Relaxed structures: P-3m1 Nd2O2S(01-11) on F-43m GaAs(110)

3 cells of Nd2O2S(01-11) on 4 of GaAs(110), with [11-2-3] along [1-10]; the film is strained by +4.5% and −4.5% in the plane and +0.3% along its normal. The learned potential PET-MAD placed the film on the substrate, for up to three pairs of terminations. DFT then relaxed up to 6 Å on each side of the interface, with the rest of the substrate held and the rest of the film rigid, and the same atoms of each slab alone.

The interface (48 As, 48 Ga, 36 Nd, 36 O and 18 S atoms), relaxed in r2SCAN+rVV10:
186
Lattice="-7.9899 0 0 -3.9949 -11.2994 0 0 0 56" pbc="T T F"
As -7.998 -10.071 7.173
As -4.003 -10.071 7.173
As -7.998 -4.421 7.173
As -4.003 -4.421 7.173
Ga -9.995 -8.879 7.842
Ga -6 -8.879 7.842
Ga -6 -3.229 7.842
Ga -2.005 -3.229 7.842
Ga -7.991 -11.285 9.327
Ga -3.996 -11.285 9.327
Ga -7.991 -5.635 9.327
Ga -3.996 -5.635 9.327
As -9.99 -7.053 9.427
As -5.995 -7.053 9.427
As -5.995 -1.403 9.427
As -2 -1.403 9.427
As -7.991 -9.912 11.393
As -3.996 -9.912 11.393
Ga -9.988 -8.489 11.424
Ga -5.992 -8.489 11.424
As -7.991 -4.263 11.393
As -3.996 -4.263 11.393
Ga -5.992 -2.839 11.424
Ga -1.998 -2.839 11.424
As -9.987 -7.062 13.406
As -5.992 -7.062 13.406
Ga -7.99 -5.65 13.406
Ga -3.995 -5.65 13.406
As -5.992 -1.412 13.406
As -1.998 -1.412 13.406
Ga -3.995 0 13.406
Ga 0 0 13.406
As -7.99 -9.887 15.403
As -3.995 -9.887 15.403
Ga -9.987 -8.475 15.403
Ga -5.992 -8.475 15.403
As -7.99 -4.237 15.403
As -3.995 -4.237 15.403
Ga -5.992 -2.825 15.403
Ga -1.998 -2.825 15.403
As -9.987 -7.062 17.401
As -5.992 -7.062 17.401
Ga -7.99 -5.65 17.401
Ga -3.995 -5.65 17.401
As -5.992 -1.412 17.401
As -1.998 -1.412 17.401
Ga -3.995 0 17.401
Ga 0 0 17.401
As -7.99 -9.887 19.398
As -3.995 -9.887 19.398
Ga -9.987 -8.475 19.398
Ga -5.992 -8.475 19.398
As -7.99 -4.237 19.398
As -3.995 -4.237 19.398
Ga -5.992 -2.825 19.398
Ga -1.998 -2.825 19.398
As -9.987 -7.062 21.396
As -5.992 -7.062 21.396
Ga -7.99 -5.65 21.396
Ga -3.995 -5.65 21.396
As -5.992 -1.412 21.396
As -1.998 -1.412 21.396
Ga -3.995 0 21.396
Ga 0 0 21.396
As -7.99 -9.887 23.393
As -3.995 -9.887 23.393
Ga -9.987 -8.475 23.393
Ga -5.992 -8.475 23.393
As -7.99 -4.237 23.393
As -3.995 -4.237 23.393
Ga -5.992 -2.825 23.393
Ga -1.998 -2.825 23.393
Ga -8.013 -5.746 25.316
As -5.952 -1.327 25.313
Ga -11.962 -11.255 25.403
As -9.998 -7.152 25.438
As -5.999 -7.135 25.437
Ga -3.993 -5.714 25.382
As -1.983 -1.354 25.38
Ga -7.956 -11.205 25.481
As -8.002 -4.197 27.184
Ga -6.004 -2.848 27.161
As -3.988 -4.201 27.305
Ga -2.019 -2.797 27.337
As -3.955 -9.867 27.477
Ga -9.885 -8.454 27.561
Ga -5.96 -8.445 27.567
As -7.949 -9.963 27.656
Ga -7.785 -5.831 28.905
Ga -8.12 -0.473 28.955
As -6.207 -1.854 29.32
Ga -3.83 -5.451 29.371
Ga -4.191 -0.53 29.424
As -9.819 -6.949 29.522
As -5.832 -7.023 29.559
As -2.049 -1.76 29.571
O -3.63 -4.59 31.108
O -4.533 -0.483 31.338
Nd -5.139 -2.918 32.084
O -10.202 -8.346 32.239
Nd -3.818 -6.764 32.246
Nd -10.353 -10.508 32.33
S -5.253 -9.178 32.339
S -6.725 -5.223 32.339
Nd -1.476 -3.912 32.323
S -7.867 -1.585 32.447
Nd -8.103 -7.71 32.586
Nd -2.625 -0.202 32.617
O -9.814 -5.944 33.246
O -3.097 -2.48 33.17
O -8.288 -10.008 33.378
O -5.554 -2.972 34.437
O -4.315 -6.736 34.512
O -10.886 -10.548 34.58
Nd -4.568 -8.946 35.243
Nd -5.967 -5.135 35.23
Nd -7.233 -1.439 35.266
S -7.462 -7.536 35.38
S -8.767 -3.787 35.384
S -2.07 -0.063 35.432
Nd -2.253 -6.182 35.548
Nd -3.549 -2.477 35.548
Nd -8.867 -9.992 35.621
O -10.546 -8.393 36.326
O -3.909 -4.641 36.32
O -5.186 -0.922 36.342
O -5.104 -8.944 37.568
O -6.436 -5.178 37.568
O -7.768 -1.411 37.568
Nd -5.47 -11.106 38.327
Nd -6.802 -7.34 38.327
Nd -8.133 -3.573 38.327
S -8.241 -9.802 38.48
S -9.572 -6.035 38.48
S -2.914 -2.269 38.48
Nd -3.019 -8.494 38.631
Nd -4.351 -4.727 38.631
Nd -5.683 -0.961 38.631
O -11.377 -10.654 39.394
O -4.719 -6.887 39.394
O -6.05 -3.121 39.394
O -5.919 -11.208 40.639
O -7.251 -7.442 40.639
O -8.582 -3.675 40.639
Nd -7.617 -9.604 41.398
Nd -8.948 -5.837 41.398
Nd -2.29 -2.071 41.398
S -10.387 -8.3 41.55
S -3.729 -4.533 41.55
S -5.061 -0.767 41.55
Nd -3.834 -10.758 41.702
Nd -5.166 -6.991 41.702
Nd -6.497 -3.225 41.702
O -5.534 -9.151 42.464
O -6.865 -5.385 42.464
O -8.197 -1.618 42.464
O -8.043 -9.665 43.77
O -9.375 -5.899 43.77
O -2.717 -2.132 43.77
Nd -9.737 -8.105 44.513
Nd -3.079 -4.339 44.513
Nd -4.41 -0.572 44.513
S -11.208 -10.534 44.682
S -4.55 -6.768 44.682
S -5.882 -3.002 44.682
Nd -6.014 -9.179 44.893
Nd -7.346 -5.412 44.893
Nd -0.688 -1.646 44.893
O -7.702 -7.592 45.685
O -9.033 -3.826 45.685
O -2.375 -0.059 45.685
O -10.249 -8.169 46.809
O -3.591 -4.402 46.809
O -4.923 -0.636 46.809
Nd -10.564 -10.37 47.586
Nd -3.905 -6.603 47.586
Nd -5.237 -2.837 47.586
S -5.339 -8.997 48.027
Nd -8.251 -7.625 48.044
S -6.671 -5.231 48.027
Nd -1.593 -3.859 48.044
S -8.002 -1.465 48.027
Nd -2.925 -0.092 48.044
O -8.619 -9.819 48.621
O -9.95 -6.053 48.621
O -3.292 -2.286 48.621

The strained slab of P-3m1 Nd2O2S(01-11) alone (36 Nd, 36 O and 18 S atoms), relaxed in r2SCAN+rVV10:
90
Lattice="-7.9899 0 0 -3.9949 -11.2994 0 0 0 30.24" pbc="T T F"
O -9.952 -8.31 6.691
O -3.294 -4.543 6.691
O -4.625 -0.777 6.691
Nd -10.271 -10.503 7.285
S -5.242 -9.11 7.315
Nd -3.613 -6.736 7.285
S -6.573 -5.344 7.315
Nd -4.945 -2.97 7.285
S -7.905 -1.577 7.315
Nd -8.003 -7.741 7.712
Nd -9.335 -3.974 7.712
Nd -2.677 -0.208 7.712
O -8.298 -9.947 8.454
O -9.63 -6.181 8.454
O -2.972 -2.414 8.454
O -10.86 -10.537 9.571
O -4.202 -6.77 9.571
O -5.533 -3.004 9.571
Nd -4.544 -8.957 10.315
Nd -5.875 -5.19 10.315
Nd -7.207 -1.424 10.315
S -7.368 -7.587 10.531
S -8.699 -3.82 10.531
S -2.041 -0.054 10.531
Nd -8.847 -10.005 10.705
Nd -10.179 -6.239 10.705
Nd -3.52 -2.472 10.705
O -10.508 -8.445 11.423
O -3.85 -4.678 11.423
O -5.182 -0.912 11.423
O -5.046 -8.967 12.673
O -6.378 -5.2 12.673
O -7.709 -1.434 12.673
Nd -5.412 -11.129 13.432
Nd -6.744 -7.362 13.432
Nd -8.075 -3.596 13.432
S -8.183 -9.825 13.585
S -9.514 -6.058 13.585
S -2.856 -2.292 13.585
Nd -10.951 -8.516 13.736
Nd -4.293 -4.75 13.736
Nd -5.624 -0.983 13.736
O -11.319 -10.676 14.498
O -4.66 -6.91 14.498
O -5.992 -3.143 14.498
O -5.861 -11.231 15.743
O -7.193 -7.464 15.743
O -8.524 -3.698 15.743
Nd -7.558 -9.626 16.502
Nd -8.89 -5.86 16.502
Nd -2.232 -2.093 16.502
S -10.329 -8.322 16.655
S -3.671 -4.556 16.655
S -5.003 -0.789 16.655
Nd -11.766 -10.78 16.806
Nd -5.108 -7.014 16.806
Nd -6.439 -3.247 16.806
O -5.475 -9.174 17.569
O -6.807 -5.407 17.569
O -8.139 -1.641 17.569
O -7.985 -9.688 18.874
O -9.317 -5.922 18.874
O -2.659 -2.155 18.874
Nd -9.679 -8.128 19.617
Nd -3.021 -4.362 19.617
Nd -4.352 -0.595 19.617
S -11.15 -10.557 19.786
S -4.492 -6.791 19.786
S -5.824 -3.024 19.786
Nd -5.956 -9.202 19.998
Nd -7.288 -5.435 19.998
Nd -0.63 -1.669 19.998
O -7.644 -7.615 20.79
O -8.975 -3.848 20.79
O -2.317 -0.082 20.79
O -10.191 -8.191 21.913
O -3.533 -4.425 21.913
O -4.865 -0.658 21.913
Nd -10.506 -10.392 22.69
Nd -3.847 -6.626 22.69
Nd -5.179 -2.859 22.69
S -5.281 -9.02 23.131
Nd -8.193 -7.648 23.149
S -6.613 -5.254 23.131
Nd -1.535 -3.881 23.149
S -7.944 -1.487 23.131
Nd -2.867 -0.115 23.149
O -8.56 -9.842 23.726
O -9.892 -6.075 23.726
O -3.234 -2.309 23.726
